Relaxed structures from a DFT study of O2 on Se's site in free-standing monolayer 1T-HfSe2

They can include metastable forms and reference structures, such as a clean host or a free molecule. Learned potentials proposed many of the starting structures, and made any amorphous part.

A slab (Hf36O2Se71), relaxed in r2SCAN+rVV10:
109
Lattice="22.5286 0 0 -11.2643 19.5103 0 0 0 19" pbc="T T F"
Se 1.878 1.048 7.285
Se 20.531 1.05 7.34
Se 5.753 1.052 7.343
Se 18.812 4.324 7.549
Se 0.112 4.386 7.515
Se 3.645 4.386 7.518
Se -7.497 17.326 7.461
Se -3.734 17.309 7.54
Se 7.489 17.307 7.541
Se 11.252 17.325 7.462
Se 9.426 1.087 7.552
Se 13.142 1.088 7.603
Se 16.858 1.086 7.55
Se 7.473 4.325 7.553
Se 11.265 4.342 7.614
Se 15.018 4.342 7.612
Se -1.922 7.611 7.582
Se 1.879 7.589 7.634
Se 5.68 7.613 7.585
Se 9.389 7.582 7.638
Se 13.141 7.589 7.647
Se 16.895 7.581 7.634
Se -3.765 10.836 7.638
Se -0.001 10.832 7.637
Se 3.759 10.832 7.64
Se 7.522 10.836 7.643
Se 11.267 10.832 7.649
Se 15.016 10.832 7.646
Se -5.636 14.07 7.594
Se -1.877 14.073 7.618
Se 1.879 14.078 7.628
Se 5.634 14.072 7.622
Se 9.391 14.069 7.597
Se 13.141 14.09 7.591
Se 0.009 17.335 7.604
Se 3.748 17.335 7.605
Hf -0.016 0.128 8.89
Hf 3.77 0.126 8.891
Hf -1.701 3.13 9
Hf 5.451 3.128 9.004
Hf -9.387 16.331 9.049
Hf -3.758 19.506 9.044
Hf 7.515 19.505 9.042
Hf 1.876 3.03 9.147
Hf 9.336 3.239 9.104
Hf 16.944 3.238 9.102
Hf -0.091 6.495 9.053
Hf 3.849 6.496 9.055
Hf -5.656 16.293 9.08
Hf 9.412 16.293 9.082
Hf 11.262 0.002 9.157
Hf 15.023 0.001 9.157
Hf 13.141 3.239 9.173
Hf 7.514 6.447 9.156
Hf 18.771 6.447 9.152
Hf 11.264 6.489 9.19
Hf 15.022 6.489 9.187
Hf 1.878 9.744 9.203
Hf 9.389 9.749 9.21
Hf 16.895 9.749 9.205
Hf -1.891 9.767 9.2
Hf 5.647 9.768 9.204
Hf 13.142 9.76 9.21
Hf -7.514 13.032 9.172
Hf -3.768 13.021 9.181
Hf 0 13.004 9.184
Hf 3.756 13.004 9.187
Hf 7.524 13.021 9.186
Hf 11.27 13.03 9.175
Hf -1.882 16.257 9.151
Hf 1.877 16.261 9.17
Hf 5.637 16.257 9.153
O -0.023 2.071 9.565
O 3.776 2.068 9.568
Se -9.388 18.636 10.507
Se 7.383 2.156 10.601
Se 18.901 2.157 10.599
Se -1.815 5.283 10.633
Se 5.569 5.284 10.636
Se -5.715 18.519 10.562
Se 9.471 18.52 10.562
Se 11.227 2.171 10.698
Se 15.059 2.171 10.697
Se 9.359 5.374 10.718
Se 13.143 5.401 10.742
Se 16.926 5.375 10.714
Se -3.749 8.625 10.73
Se -0.016 8.631 10.708
Se 3.771 8.631 10.71
Se 7.506 8.626 10.735
Se -5.643 11.94 10.74
Se -1.887 11.928 10.744
Se 1.877 11.921 10.747
Se 5.642 11.929 10.748
Se 9.4 11.941 10.744
Se 13.143 11.951 10.741
Se -3.793 15.215 10.691
Se -0.011 15.184 10.724
Se 3.766 15.185 10.726
Se 7.549 15.217 10.694
Se -7.537 15.256 10.659
Se 11.293 15.256 10.66
Se -1.921 18.447 10.67
Se 1.878 18.434 10.717
Se 5.677 18.448 10.671
Se 1.878 5.616 10.76
Se 11.264 8.656 10.759
Se 15.023 8.656 10.756
Se 1.879 3.478 11.715

A slab (Hf36O2Se71), relaxed in HSE06:
109
Lattice="22.623 0 0 -11.3115 19.5921 0 0 0 19" pbc="T T F"
Se 1.89 1.055 7.285
Se 20.619 1.057 7.333
Se 5.78 1.057 7.35
Se 16.929 1.091 7.537
Se 18.894 4.342 7.542
Se 0.117 4.41 7.517
Se 3.66 4.408 7.526
Se -7.525 17.402 7.458
Se -3.75 17.385 7.542
Se 7.521 17.382 7.525
Se 11.302 17.402 7.45
Se 9.462 1.092 7.555
Se 13.194 1.094 7.596
Se 7.501 4.341 7.56
Se 11.31 4.361 7.615
Se 15.079 4.361 7.605
Se -1.931 7.646 7.576
Se 1.888 7.616 7.641
Se 5.705 7.643 7.586
Se 9.429 7.612 7.638
Se 13.195 7.621 7.646
Se 16.963 7.615 7.627
Se -3.783 10.883 7.635
Se -0.001 10.877 7.632
Se 3.775 10.874 7.633
Se 7.555 10.878 7.636
Se 11.315 10.874 7.645
Se 15.078 10.877 7.644
Se -5.66 14.13 7.591
Se -1.886 14.133 7.614
Se 1.885 14.137 7.617
Se 5.657 14.13 7.606
Se 9.433 14.126 7.583
Se 13.198 14.147 7.583
Se 0.006 17.41 7.598
Se 3.761 17.409 7.59
Hf -0.015 0.132 8.885
Hf 3.787 0.131 8.895
Hf -1.698 3.139 8.995
Hf 5.47 3.138 9.011
Hf -9.426 16.398 9.038
Hf 7.545 19.586 9.033
Hf 15.086 0.002 9.144
Hf 1.886 3.045 9.148
Hf 9.375 3.252 9.109
Hf 17.018 3.251 9.091
Hf -0.1 6.525 9.057
Hf 3.872 6.525 9.065
Hf 18.844 6.474 9.142
Hf -1.89 16.324 9.149
Hf 5.662 16.325 9.135
Hf -5.682 16.361 9.079
Hf 9.453 16.361 9.066
Hf -3.773 19.586 9.054
Hf 11.309 0.002 9.155
Hf 13.197 3.252 9.168
Hf 7.55 6.474 9.158
Hf 11.312 6.516 9.19
Hf 15.083 6.516 9.183
Hf -1.9 9.811 9.196
Hf 1.886 9.783 9.199
Hf 5.672 9.811 9.2
Hf 9.428 9.79 9.209
Hf 13.197 9.801 9.21
Hf 16.966 9.791 9.204
Hf -7.546 13.085 9.169
Hf -3.784 13.077 9.179
Hf 0.001 13.059 9.178
Hf 3.771 13.059 9.175
Hf 7.556 13.077 9.173
Hf 11.318 13.085 9.166
Hf 1.886 16.329 9.159
O -0.021 2.078 9.553
O 3.789 2.077 9.562
Se -9.429 18.707 10.502
Se 7.416 2.166 10.609
Se 18.978 2.165 10.589
Se -1.829 5.307 10.629
Se 5.597 5.309 10.643
Se 11.338 15.321 10.649
Se -5.739 18.593 10.567
Se 9.508 18.594 10.551
Se 11.277 2.179 10.699
Se 15.124 2.178 10.688
Se 9.4 5.398 10.722
Se 13.2 5.423 10.742
Se 16.997 5.396 10.708
Se -3.765 8.661 10.726
Se -0.019 8.673 10.707
Se 3.79 8.674 10.711
Se 7.537 8.665 10.735
Se -5.667 11.991 10.739
Se -1.894 11.98 10.741
Se 1.887 11.974 10.741
Se 5.667 11.984 10.739
Se 9.438 11.994 10.737
Se 13.196 12.003 10.739
Se -0.008 15.248 10.718
Se 3.784 15.249 10.712
Se -7.571 15.319 10.655
Se -3.809 15.279 10.691
Se 7.58 15.282 10.678
Se -1.924 18.522 10.674
Se 1.889 18.51 10.709
Se 5.699 18.523 10.658
Se 1.883 5.654 10.767
Se 11.31 8.694 10.76
Se 15.086 8.692 10.755
Se 1.884 3.52 11.715

A slab (Hf36O2Se71, charge +2), relaxed in HSE06:
109
Lattice="22.623 0 0 -11.3115 19.5921 0 0 0 19" pbc="T T F"
Se 1.711 4.514 7.483
Se 4.052 4.699 7.837
Se -1.777 7.463 8.034
Se 16.886 7.58 8.042
Se -3.753 10.881 8.049
Se 1.832 1.064 8.114
Se 20.617 1.071 8.099
Se 18.908 4.205 8.129
Se 13.041 7.694 8.123
Se 2.137 7.801 8.061
Se 0.061 10.899 8.139
Se 15.016 10.911 8.142
Se -5.675 14.175 8.138
Se 16.917 1.016 8.18
Se 5.61 1.14 8.192
Se 9.402 1.117 8.207
Se 13.188 1.101 8.231
Se -1.874 14.169 8.152
Se 1.908 14.156 8.238
Se 13.148 14.171 8.203
Se 7.508 17.326 8.199
Se -7.58 17.439 8.171
Se -3.799 17.438 8.172
Se -0.007 17.429 8.214
Se 3.749 17.403 8.246
Se 11.265 17.432 8.18
Se 7.469 4.411 8.258
Se 11.289 4.392 8.25
Se 15.153 4.351 8.26
Se 9.427 7.664 8.31
Se 5.786 7.75 8.273
Se 3.825 10.926 8.291
Se 7.566 10.92 8.331
Se 11.273 10.899 8.274
Se 5.654 14.13 8.292
Se 9.409 14.129 8.264
Hf 0.331 6.365 9.288
O -0.407 4.432 9.441
Hf 18.838 6.548 9.403
Hf 14.852 6.677 9.506
Hf -5.648 9.835 9.597
Hf -1.855 9.773 9.593
Hf 3.686 0.04 9.715
Hf 22.549 0.076 9.706
Hf 16.994 3.118 9.714
Hf 1.397 3.192 9.722
Hf -7.539 13.102 9.699
Hf -3.776 13.07 9.656
Hf -0.015 13.061 9.729
Hf -1.913 16.33 9.739
Hf -5.696 16.354 9.729
Hf 13.164 16.367 9.732
Hf 7.506 19.498 9.696
Hf -3.818 19.578 9.731
Hf 11.276 0.002 9.767
Hf 20.71 3.127 9.807
Hf 5.636 3.234 9.803
Hf 9.411 3.265 9.756
Hf 13.19 3.259 9.776
Hf 3.887 6.669 9.762
Hf 1.888 9.833 9.793
Hf 13.167 9.903 9.802
Hf 11.298 13.116 9.821
Hf 1.85 16.318 9.799
Hf 5.629 16.3 9.827
Hf 9.425 16.336 9.775
Hf 3.726 19.538 9.811
Hf 11.228 6.546 9.866
Hf 7.541 6.578 9.875
Hf 9.427 9.843 9.913
Hf 5.685 9.885 9.899
Hf 3.758 13.081 9.854
Hf 7.541 13.094 9.888
O -0.158 2.054 10.395
Se -0.012 8.428 11.033
Se -3.763 8.651 11.069
Se 3.532 2.303 11.154
Se 1.945 5.442 11.151
Se 15.142 8.649 11.191
Se -5.641 11.935 11.21
Se -1.911 11.875 11.207
Se 18.853 2.006 11.325
Se 7.474 2.188 11.317
Se 11.289 2.199 11.329
Se 15.109 2.203 11.328
Se 5.615 5.445 11.34
Se 13.302 5.502 11.275
Se 13.247 12.004 11.344
Se -3.801 15.203 11.256
Se -0.058 15.223 11.314
Se -7.559 15.254 11.281
Se -5.722 18.532 11.279
Se -1.939 18.515 11.303
Se 5.64 18.502 11.34
Se 9.43 18.534 11.298
Se -9.505 18.579 11.284
Se 9.429 5.418 11.398
Se 3.76 8.738 11.376
Se 11.36 8.727 11.395
Se 1.823 11.972 11.354
Se 9.455 12.022 11.435
Se 3.729 15.263 11.391
Se 7.548 15.29 11.391
Se 11.324 15.282 11.35
Se 1.836 18.516 11.355
Se -2.711 5.267 11.517
Se 17.536 5.25 11.459
Se 7.552 8.728 11.458
Se 5.647 12.028 11.454

A slab (Hf36O2Se71, charge +1, net moment 1 μB), relaxed in HSE06:
109
Lattice="22.623 0 0 -11.3115 19.5921 0 0 0 19" pbc="T T F"
Se 1.718 4.491 7.482
Se 4.062 4.674 7.819
Se -1.757 7.441 8.025
Se 16.908 7.564 8.035
Se 2.149 7.776 8.039
Se -3.735 10.865 8.038
Se 1.846 1.047 8.124
Se 20.641 1.055 8.11
Se 18.935 4.186 8.134
Se 13.068 7.676 8.087
Se 0.074 10.881 8.112
Se 15.043 10.899 8.127
Se -5.658 14.161 8.127
Se -1.86 14.155 8.133
Se 16.942 1.002 8.167
Se 5.623 1.118 8.184
Se 9.416 1.1 8.175
Se 13.206 1.085 8.207
Se 7.481 4.387 8.225
Se 11.311 4.366 8.215
Se 5.803 7.731 8.22
Se 3.836 10.913 8.246
Se 11.298 10.891 8.241
Se 1.923 14.144 8.196
Se 9.433 14.122 8.234
Se 13.172 14.163 8.195
Se 7.532 17.32 8.19
Se -7.564 17.425 8.174
Se -3.783 17.422 8.162
Se 0.006 17.415 8.19
Se 3.77 17.388 8.218
Se 11.287 17.421 8.188
Se 15.177 4.337 8.25
Se 9.445 7.647 8.261
Se 7.587 10.908 8.278
Se 5.674 14.12 8.256
Hf 0.355 6.347 9.289
Hf -3.763 6.537 9.4
O -0.387 4.414 9.454
Hf 14.865 6.662 9.496
Hf -5.633 9.82 9.589
Hf -1.832 9.763 9.58
Hf -3.754 13.056 9.643
Hf 3.715 0.02 9.719
Hf 22.568 0.057 9.722
Hf 17.006 3.093 9.711
Hf 1.413 3.172 9.728
Hf 9.43 3.258 9.73
Hf 3.924 6.668 9.732
Hf -7.524 13.082 9.692
Hf 0.011 13.051 9.7
Hf -5.673 16.339 9.724
Hf -1.889 16.319 9.718
Hf 13.181 16.347 9.737
Hf 7.521 19.476 9.702
Hf -3.789 19.571 9.717
Hf -0.015 19.584 9.743
Hf 20.727 3.109 9.814
Hf 5.657 3.225 9.782
Hf 13.203 3.247 9.756
Hf 11.243 6.528 9.822
Hf 7.569 6.56 9.829
Hf 1.915 9.819 9.755
Hf 5.711 9.869 9.848
Hf 13.178 9.88 9.774
Hf 3.783 13.064 9.812
Hf 7.559 13.073 9.85
Hf 11.315 13.09 9.801
Hf 1.871 16.305 9.767
Hf 5.644 16.282 9.803
Hf 9.44 16.307 9.77
Hf 3.736 19.521 9.789
Hf 9.443 9.822 9.866
O -0.139 2.035 10.413
Se 0.014 8.421 11.017
Se 3.556 2.29 11.149
Se 1.981 5.432 11.137
Se -3.741 8.639 11.059
Se 15.156 8.639 11.176
Se -5.62 11.919 11.2
Se -1.883 11.863 11.194
Se -3.775 15.188 11.244
Se 18.869 1.99 11.329
Se 7.497 2.18 11.297
Se 11.307 2.188 11.304
Se 15.121 2.182 11.314
Se 5.645 5.434 11.309
Se 13.311 5.484 11.253
Se 3.788 8.732 11.345
Se 1.852 11.956 11.319
Se 13.261 11.98 11.333
Se -7.537 15.235 11.277
Se -0.032 15.207 11.289
Se 11.34 15.257 11.342
Se -5.694 18.518 11.279
Se -1.914 18.501 11.286
Se 1.853 18.499 11.34
Se 5.652 18.479 11.326
Se 9.443 18.512 11.305
Se -9.482 18.559 11.291
Se 9.448 5.411 11.378
Se 7.575 8.716 11.408
Se 11.369 8.71 11.358
Se 5.666 12.009 11.419
Se 9.469 11.996 11.399
Se 3.747 15.243 11.357
Se 7.561 15.264 11.37
Se 17.547 5.237 11.451
Se -2.699 5.255 11.518

A slab (Hf36O2Se71, net moment 2 μB), relaxed in HSE06:
109
Lattice="22.623 0 0 -11.3115 19.5921 0 0 0 19" pbc="T T F"
Se 11.313 17.418 7.747
Se 11.309 4.312 7.824
Se 5.656 7.629 7.828
Se 9.426 7.608 7.772
Se 13.195 7.609 7.772
Se 16.965 7.632 7.827
Se 7.518 10.898 7.79
Se 11.311 10.89 7.751
Se 15.104 10.901 7.795
Se 5.612 14.156 7.847
Se 9.411 14.16 7.768
Se 13.214 14.161 7.773
Se -7.515 17.448 7.837
Se 7.515 17.447 7.828
Se 5.66 1.109 7.91
Se 9.418 1.06 7.889
Se 13.2 1.061 7.885
Se 16.962 1.109 7.9
Se 1.941 1.186 7.863
Se 20.685 1.187 7.858
Se 7.498 4.312 7.858
Se 15.122 4.313 7.853
Se 0.001 4.435 7.85
Se -3.697 10.859 7.918
Se 3.695 10.857 7.914
Se -1.857 14.133 7.933
Se 1.853 14.132 7.928
Se -5.614 14.157 7.856
Se -3.752 17.422 7.901
Se -0.003 17.401 7.914
Se 3.748 17.421 7.892
Se 3.641 4.3 8.014
Se 18.982 4.302 8.01
Se -0.001 10.837 8.011
Se -1.759 7.539 8.094
Se 1.758 7.537 8.094
Hf -0.001 0.124 9.32
Hf 11.311 6.523 9.326
Hf 15.089 6.523 9.35
Hf 9.423 9.8 9.312
Hf 13.199 9.8 9.313
Hf 7.537 13.074 9.348
Hf 11.311 13.079 9.304
Hf -9.448 16.363 9.316
Hf 9.446 16.364 9.311
Hf 3.712 0.048 9.421
Hf 18.91 0.049 9.411
Hf 9.406 3.261 9.407
Hf 13.215 3.261 9.403
Hf 3.77 6.516 9.424
Hf 7.533 6.522 9.352
Hf 18.852 6.516 9.42
Hf -5.647 9.791 9.387
Hf 5.645 9.791 9.384
Hf 3.761 13.041 9.448
Hf -7.539 13.074 9.355
Hf -5.67 16.343 9.424
Hf 5.668 16.343 9.413
Hf 7.511 0.012 9.478
Hf 11.311 0 9.461
Hf 15.111 0.012 9.468
Hf 5.575 3.284 9.481
Hf 17.046 3.284 9.473
Hf -3.763 13.041 9.455
Hf -0.001 13.021 9.536
Hf -1.891 16.32 9.482
Hf 1.89 16.32 9.476
Hf -1.867 9.708 9.584
Hf 1.866 9.708 9.583
Hf -1.589 3.286 9.757
Hf 1.588 3.286 9.759
Hf -0.001 6.203 9.921
O -0.001 1.916 10.172
O -0.001 4.239 10.647
Se 9.448 5.463 10.922
Se 13.174 5.462 10.92
Se 7.582 8.716 10.907
Se 11.31 8.717 10.875
Se 15.039 8.714 10.908
Se 9.445 11.974 10.879
Se 13.174 11.973 10.882
Se -7.586 15.24 10.921
Se 7.582 15.24 10.913
Se 11.309 15.238 10.879
Se -9.485 18.5 10.921
Se 9.48 18.5 10.916
Se 7.547 2.192 11.008
Se 11.312 2.199 10.978
Se 15.076 2.19 11
Se 5.757 5.461 10.99
Se 16.864 5.459 10.985
Se -3.869 8.738 11.032
Se 3.868 8.74 11.031
Se -5.703 11.978 10.958
Se 5.701 11.98 10.952
Se -3.798 15.236 11.006
Se 0.001 15.25 11.047
Se 3.799 15.237 10.998
Se -5.686 18.497 10.994
Se -1.886 18.509 11.024
Se 1.888 18.508 11.019
Se 5.684 18.496 10.983
Se 3.72 2.147 11.065
Se 18.9 2.146 11.057
Se -1.915 11.983 11.074
Se 1.916 11.984 11.071
Se 0 8.684 11.19
Se -2.267 5.562 11.25
Se 2.265 5.563 11.253

A slab (Hf36O2Se71, charge -1, net moment 1 μB), relaxed in HSE06:
109
Lattice="22.623 0 0 -11.3115 19.5921 0 0 0 19" pbc="T T F"
Se 1.985 1.013 7.589
Se 20.653 0.987 7.65
Se 0.042 4.407 7.6
Se 3.79 4.328 7.708
Se 14.986 4.382 7.727
Se -1.908 7.608 7.749
Se 1.898 7.619 7.75
Se 16.979 7.623 7.742
Se -7.513 17.38 7.745
Se 11.319 17.445 7.742
Se 5.71 1.079 7.756
Se 9.452 1.093 7.815
Se 7.566 4.345 7.792
Se 18.893 4.273 7.825
Se 11.271 4.376 7.779
Se 5.663 7.604 7.78
Se 9.414 7.619 7.794
Se 13.154 7.649 7.754
Se -3.755 10.885 7.765
Se 0.005 10.872 7.782
Se 3.772 10.872 7.793
Se 7.537 10.883 7.786
Se 11.296 10.908 7.77
Se 15.086 10.905 7.754
Se -5.639 14.146 7.772
Se -1.869 14.141 7.794
Se 1.89 14.134 7.8
Se 5.661 14.137 7.79
Se 9.427 14.185 7.787
Se 13.2 14.166 7.767
Se -3.743 17.407 7.786
Se 0.023 17.407 7.805
Se 3.778 17.381 7.797
Se 13.246 1.094 7.858
Se 17 1.098 7.896
Se 7.546 17.557 7.907
Hf 0.026 0.141 9.213
Hf 1.775 3.167 9.169
Hf 16.885 3.405 9.184
Hf -1.707 3.061 9.322
Hf 5.619 3.248 9.306
Hf 13.078 3.353 9.279
Hf -3.762 6.52 9.324
Hf 0 6.472 9.254
Hf 3.757 6.484 9.289
Hf 15.052 6.619 9.293
Hf -5.657 9.815 9.301
Hf -1.886 9.777 9.331
Hf 1.884 9.77 9.343
Hf 5.649 9.784 9.346
Hf 9.422 9.821 9.343
Hf 13.19 9.845 9.31
Hf -7.539 13.082 9.334
Hf -3.773 13.061 9.34
Hf 7.559 13.076 9.339
Hf 11.315 13.108 9.333
Hf -5.649 16.318 9.342
Hf 5.734 16.333 9.337
Hf -9.437 16.358 9.315
Hf 9.422 16.418 9.32
Hf -7.517 19.571 9.263
Hf -3.755 19.571 9.35
Hf 9.378 3.251 9.398
Hf 7.531 6.523 9.361
Hf 11.286 6.59 9.369
Hf -0.005 13.038 9.353
Hf 3.783 13.058 9.362
Hf -1.884 16.317 9.354
Hf 1.886 16.281 9.382
Hf 3.797 19.479 9.354
Hf 0.013 19.575 9.361
Hf 18.9 0.327 9.687
O 0.096 2.137 9.854
O 19.784 1.955 10.425
Se 3.683 2.173 10.805
Se -1.853 5.333 10.816
Se 1.849 5.317 10.798
Se 16.913 5.516 10.837
Se -9.448 18.582 10.819
Se 7.51 2.172 10.916
Se 11.358 2.195 10.924
Se 5.622 5.416 10.88
Se 9.414 5.456 10.924
Se 13.192 5.463 10.877
Se -0.004 8.645 10.858
Se -3.78 8.688 10.877
Se 3.764 8.653 10.881
Se 7.539 8.708 10.906
Se 11.315 8.739 10.908
Se 15.07 8.74 10.877
Se -1.891 11.946 10.901
Se 1.886 11.942 10.903
Se -5.664 11.967 10.888
Se 5.671 11.961 10.902
Se 9.435 11.988 10.898
Se 13.193 11.993 10.889
Se -3.77 15.231 10.912
Se -0.004 15.214 10.923
Se 3.787 15.213 10.909
Se 7.582 15.243 10.907
Se -7.552 15.259 10.888
Se 11.325 15.271 10.886
Se -5.67 18.511 10.883
Se -1.879 18.499 10.92
Se 1.883 18.473 10.929
Se 9.57 18.573 10.908
Se 5.637 18.423 10.955
Se 15.043 2.051 11.089
Se 17.402 2.131 11.411

A slab (Hf36O2Se71, net moment 2 μB), relaxed in HSE06:
109
Lattice="22.623 0 0 -11.3115 19.5921 0 0 0 19" pbc="T T F"
Se 1.096 4.593 7.413
Se 1.909 1.096 8.055
Se 20.635 1.103 8.096
Se 3.852 4.426 8.08
Se -1.811 7.479 8.062
Se 16.909 7.572 8.064
Se 2.119 7.728 8.05
Se 13.105 7.654 8.103
Se -3.733 10.87 8.062
Se 0.064 10.87 8.127
Se 15.06 10.892 8.119
Se -5.635 14.165 8.113
Se -1.847 14.159 8.141
Se 13.194 14.153 8.132
Se 7.534 17.333 8.142
Se -7.526 17.436 8.13
Se 11.306 17.428 8.1
Se 16.949 1.013 8.171
Se 5.669 1.111 8.177
Se 9.444 1.091 8.211
Se 13.217 1.082 8.228
Se 18.961 4.205 8.193
Se 7.557 4.351 8.23
Se 9.479 7.616 8.234
Se 5.791 7.664 8.183
Se 3.83 10.89 8.207
Se 7.59 10.882 8.224
Se 11.315 10.871 8.196
Se 1.924 14.141 8.185
Se 5.676 14.116 8.204
Se 9.442 14.116 8.162
Se -3.751 17.435 8.174
Se 0.021 17.419 8.208
Se 3.774 17.39 8.21
Se 11.34 4.345 8.25
Se 15.188 4.331 8.281
Hf 0.251 6.376 9.368
Hf 18.833 6.551 9.463
Hf 14.889 6.652 9.543
Hf 0.002 0.118 9.62
Hf 1.464 3.304 9.649
Hf -5.634 9.836 9.614
Hf -1.835 9.776 9.62
Hf -3.747 13.071 9.648
Hf -9.426 16.368 9.65
Hf 3.724 0.061 9.684
Hf 17.013 3.09 9.735
Hf 5.588 3.256 9.749
Hf 3.887 6.556 9.688
Hf 1.932 9.781 9.742
Hf 0.025 13.045 9.704
Hf -7.52 13.096 9.662
Hf 11.324 13.089 9.729
Hf -1.881 16.329 9.733
Hf 9.469 16.318 9.688
Hf -5.662 16.358 9.702
Hf 7.555 19.472 9.679
Hf 7.53 0.003 9.758
Hf 9.418 3.245 9.775
Hf 13.21 3.239 9.791
O -0.453 4.515 9.799
Hf 7.57 6.521 9.782
Hf 11.262 6.514 9.826
Hf 5.706 9.815 9.788
Hf 9.448 9.804 9.812
Hf 13.187 9.875 9.756
Hf 3.795 13.043 9.774
Hf 7.569 13.058 9.779
Hf 1.886 16.302 9.766
Hf 5.665 16.276 9.764
Hf 3.76 19.52 9.795
Hf 0.005 19.583 9.781
Hf 20.739 3.116 9.887
O -0.076 2.055 10.32
Se 0.009 8.489 11.078
Se -3.757 8.665 11.106
Se 3.559 2.254 11.175
Se 1.99 5.473 11.181
Se 15.145 8.666 11.196
Se -5.629 11.947 11.204
Se -1.88 11.893 11.212
Se -3.778 15.199 11.247
Se -7.549 15.251 11.231
Se 9.498 18.513 11.227
Se -9.483 18.559 11.216
Se 7.5 2.184 11.31
Se 11.336 2.176 11.344
Se 15.142 2.162 11.337
Se 5.679 5.435 11.309
Se 13.32 5.482 11.292
Se 3.805 8.704 11.301
Se 11.366 8.724 11.335
Se 1.88 11.949 11.298
Se 9.479 11.996 11.334
Se 13.254 11.998 11.292
Se -0.012 15.2 11.291
Se 3.78 15.223 11.326
Se 7.596 15.252 11.298
Se 11.354 15.263 11.26
Se -5.701 18.514 11.269
Se -1.897 18.489 11.317
Se 5.686 18.457 11.308
Se 18.878 1.968 11.353
Se 9.459 5.424 11.382
Se 7.578 8.705 11.353
Se 5.689 11.983 11.351
Se 1.885 18.478 11.355
Se 17.464 5.242 11.487
Se -2.784 5.253 11.587

A slab (Hf36O2Se71, charge +2), relaxed in rev-vdW-DF2:
109
Lattice="22.4991 0 0 -11.2495 19.4848 0 0 0 19" pbc="T T F"
Se 1.704 4.479 7.485
Se 4.087 4.633 7.864
Se -1.739 7.432 8.013
Se 16.805 7.542 8.016
Se -3.715 10.82 8.042
Se 1.84 1.036 8.128
Se 20.522 1.043 8.107
Se 18.819 4.163 8.108
Se 2.154 7.758 8.072
Se 0.088 10.832 8.142
Se -5.631 14.087 8.148
Se 16.838 0.986 8.172
Se 5.595 1.125 8.216
Se 9.363 1.095 8.213
Se 13.128 1.072 8.222
Se 15.067 4.302 8.222
Se 13.003 7.626 8.153
Se 14.942 10.842 8.15
Se -1.846 14.082 8.154
Se 1.924 14.063 8.245
Se 13.087 14.079 8.223
Se 7.49 17.207 8.213
Se -7.523 17.326 8.19
Se -3.768 17.329 8.183
Se 0.012 17.312 8.215
Se 3.749 17.287 8.248
Se 11.22 17.32 8.202
Se 7.434 4.372 8.281
Se 11.234 4.36 8.253
Se 9.399 7.606 8.334
Se 5.784 7.691 8.293
Se 3.826 10.849 8.307
Se 11.233 10.818 8.299
Se 5.644 14.033 8.306
Se 9.379 14.031 8.286
Se 7.547 10.843 8.351
Hf 0.334 6.342 9.306
O -0.398 4.402 9.435
Hf -3.746 6.501 9.372
Hf 14.823 6.607 9.541
Hf -1.84 9.724 9.603
Hf -5.599 9.768 9.609
Hf 3.677 0.035 9.747
Hf 16.889 3.102 9.704
Hf 1.406 3.169 9.737
Hf -7.479 13.011 9.728
Hf -3.745 12.996 9.676
Hf 0.001 12.973 9.745
Hf 7.475 19.39 9.71
Hf 22.441 0.048 9.752
Hf 20.594 3.096 9.828
Hf 9.379 3.234 9.779
Hf 13.13 3.218 9.776
Hf 3.879 6.598 9.793
Hf 1.894 9.766 9.832
Hf 13.119 9.83 9.842
Hf -1.885 16.224 9.761
Hf 1.855 16.212 9.822
Hf 9.384 16.235 9.816
Hf -9.389 16.26 9.772
Hf -5.655 16.257 9.767
Hf -3.781 19.45 9.759
Hf 3.723 19.407 9.825
Hf -0.021 19.47 9.779
Hf 5.631 3.193 9.868
Hf 7.519 6.531 9.923
Hf 11.197 6.492 9.907
Hf 5.667 9.811 9.935
Hf 3.757 12.996 9.887
Hf 7.519 12.999 9.926
Hf 11.253 13.033 9.864
Hf 5.619 16.193 9.857
Hf 9.4 9.771 9.954
O -0.148 2.03 10.445
Se -0.009 8.371 11.073
Se -3.724 8.59 11.086
Se 3.521 2.276 11.21
Se 1.938 5.403 11.195
Se 15.1 8.581 11.233
Se -1.884 11.798 11.243
Se -5.588 11.854 11.249
Se 15.038 2.182 11.349
Se 13.267 5.438 11.314
Se -3.758 15.102 11.3
Se -7.499 15.154 11.334
Se -5.673 18.416 11.33
Se -1.907 18.398 11.342
Se -9.437 18.461 11.341
Se 18.743 1.99 11.357
Se 7.466 2.154 11.375
Se 11.251 2.165 11.361
Se 17.381 5.24 11.431
Se 5.602 5.406 11.403
Se 9.406 5.364 11.45
Se 3.754 8.67 11.422
Se 1.824 11.897 11.399
Se 13.202 11.919 11.398
Se -0.041 15.127 11.353
Se 3.724 15.166 11.436
Se 7.519 15.193 11.443
Se 11.281 15.181 11.41
Se 1.843 18.402 11.389
Se 5.62 18.392 11.377
Se 9.388 18.42 11.35
Se -2.672 5.258 11.51
Se 7.529 8.664 11.515
Se 11.322 8.66 11.452
Se 5.633 11.946 11.506
Se 9.42 11.94 11.492
